Relaxed structures from a DFT study of the aqueous cleavage of the Si-O bond of Si(OSiH3)2F-OSiH3 (a cluster model of SiO2) by water; 3 further explicit waters

They can include metastable forms and fragments. Learned potentials proposed many of the starting structures.

The reactants' complex (1 F, 17 H, 7 O and 4 Si atoms, singlet), relaxed in B3LYP-D4 in a continuum of water:
29
pbc="F F F"
F 2.474 2.329 1.143
Si 1.178 1.584 0.537
O 1.528 0.017 0.502
Si 2.368 -1.313 0.997
O -0.027 1.923 1.547
Si -1.598 2.389 1.764
O 0.968 2.203 -0.928
Si 0.231 2.253 -2.405
O -1.354 0.107 -0.646
O -0.49 -3.649 -0.091
O -1.573 -1.645 1.44
O -0.072 -1.833 -2.101
H 2.547 -2.206 -0.168
H 1.601 -2.004 2.058
H 3.688 -0.893 1.523
H -2.417 1.215 2.134
H -1.614 3.373 2.87
H -2.119 3.017 0.529
H 0.911 3.317 -3.178
H -1.201 2.591 -2.258
H 0.392 0.958 -3.1
H -2.244 0.316 -0.964
H -1.489 -0.474 0.144
H 0.341 -4.055 0.199
H -0.244 -3.064 -0.852
H -1.138 -2.418 1.001
H -0.991 -1.409 2.178
H -0.508 -1.068 -1.649
H 0.85 -1.56 -2.224

The products' complex (1 F, 17 H, 7 O and 4 Si atoms, singlet), relaxed in B3LYP-D4 in a continuum of water:
29
pbc="F F F"
F -3.232 -0.015 1.522
Si -1.727 -0.143 0.961
O -1.463 1.148 0.041
Si -1.12 2.745 -0.193
O -0.775 -0.193 2.247
Si 0.462 -0.505 3.284
O 1.724 -0.14 -0.943
Si 2.479 0.948 0.046
O -0.024 0.299 -3.012
O -2.061 -1.378 -2.44
O -1.604 -1.512 0.113
O 0.951 -2.547 -0.139
H 0.075 2.852 -1.057
H -0.862 3.397 1.112
H -2.281 3.379 -0.857
H 1.585 -1.127 2.544
H 0.901 0.769 3.895
H -0.023 -1.432 4.333
H 1.555 1.468 1.087
H 3.646 0.328 0.723
H 2.923 2.068 -0.813
H 0.462 0.123 -3.832
H 0.636 0.175 -2.288
H -1.927 -2.227 -2.887
H -1.308 -0.798 -2.735
H 1.325 -2.814 0.715
H -1.821 -1.501 -0.878
H 0.014 -2.314 0.049
H 1.489 -1.051 -0.6

An intermediate (1 F, 17 H, 7 O and 4 Si atoms, singlet), relaxed in B3LYP-D4 in a continuum of water:
29
pbc="F F F"
F -0.77 -0.557 -2.237
Si 0.126 0.118 -0.933
O 1.551 -0.5 -1.487
Si 1.991 -1.516 -2.709
O -0.724 -0.727 0.202
Si -1.929 -1.848 0.203
O -0.351 1.655 -1.295
Si -1.38 2.333 -2.391
O 1.142 0.886 0.468
O 0.043 -0.494 3.669
O 2.164 -0.966 2.011
O -0.481 1.937 2.326
H 3.451 -1.731 -2.584
H 1.294 -2.82 -2.594
H 1.699 -0.916 -4.033
H -2.181 -2.205 1.62
H -3.173 -1.297 -0.388
H -1.527 -3.065 -0.542
H -2.754 1.799 -2.232
H -1.391 3.791 -2.124
H -0.915 2.096 -3.778
H 0.569 1.374 1.121
H 1.63 0.194 1.018
H -0.235 0.352 3.254
H -0.68 -1.112 3.483
H 1.452 -0.883 2.697
H 2.991 -0.747 2.467
H -1.386 2.094 2.009
H -0.224 2.755 2.781

An intermediate (1 F, 17 H, 7 O and 4 Si atoms, singlet), relaxed in B3LYP-D4 in a continuum of water:
29
pbc="F F F"
F 2.064 0.309 1.334
Si 0.5 0.391 0.542
O -0.192 0.853 1.987
Si 0.315 1.112 3.531
O 0.602 -1.253 0.201
Si 1.65 -2.385 0.82
O -1.076 0.534 -0.241
Si -2.517 0.775 0.539
O -0.377 -2.266 -2.21
O -1.197 0.106 -2.73
O 1.149 1.489 -0.553
O 0.859 1.53 -3.256
H 0.894 -0.116 4.126
H 1.312 2.208 3.596
H -0.883 1.506 4.311
H 3.031 -2.196 0.32
H 1.636 -2.379 2.301
H 1.147 -3.694 0.339
H -2.797 -0.27 1.552
H -3.552 0.679 -0.523
H -2.618 2.118 1.156
H -1.084 -2.915 -2.073
H -0.107 -1.973 -1.308
H -0.912 -0.875 -2.707
H -1.198 0.34 -1.717
H 2.085 1.67 -0.38
H -0.411 0.654 -3.097
H 0.658 2.423 -3.577
H 1.02 1.624 -2.282

An intermediate (1 F, 17 H, 7 O and 4 Si atoms, singlet), relaxed in B3LYP-D4 in a continuum of water:
29
pbc="F F F"
F 1.267 2.482 -1.505
Si 0.816 1.08 -0.682
O 2.248 0.323 -0.946
Si 3.192 -0.862 -0.3
O 0.59 1.844 0.763
Si 0.791 3.354 1.396
O 0.191 -0.48 0.289
Si -0.322 -0.47 1.9
O -0.315 -2.536 -1.068
O -3.027 0.18 -0.859
O -2.977 -2.538 -0.83
O -0.464 0.771 -1.702
H 2.69 -2.203 -0.684
H 4.559 -0.679 -0.838
H 3.223 -0.756 1.179
H 0.42 3.269 2.827
H -0.089 4.331 0.711
H 2.204 3.787 1.273
H -1.48 0.428 2.082
H -0.735 -1.87 2.15
H 0.795 -0.111 2.793
H -0.004 -1.341 -0.271
H 0.066 -3.333 -0.667
H -3.147 0.58 0.016
H -3.078 -1.551 -0.833
H -1.306 -2.645 -1.016
H -3.475 -2.85 -1.6
H -0.527 1.384 -2.451
H -2.107 0.413 -1.126
